Relaxed structures: bilayer CuF(OH)

The layers stand free in vacuum.

One layer alone (4 Cu, 4 F, 4 H and 4 O atoms), relaxed in r2SCAN+rVV10:
16
Lattice="5.2665 0 0 0 6.301 0 0 0 22.68" pbc="T T F"
H 2.778 0.879 11.847
H 0.145 2.271 11.847
F 3.116 3.853 12.442
F 0.483 5.599 12.442
O 2.809 0.855 12.809
O 0.176 2.295 12.809
Cu 4.623 3.924 13.577
Cu 1.99 5.527 13.577
Cu 4.555 0.774 13.732
Cu 1.922 2.377 13.732
O 1.102 4.006 14.499
O 3.735 5.445 14.499
F 0.795 0.703 14.867
F 3.429 2.447 14.867
H 1.132 4.028 15.461
H 3.765 5.424 15.461
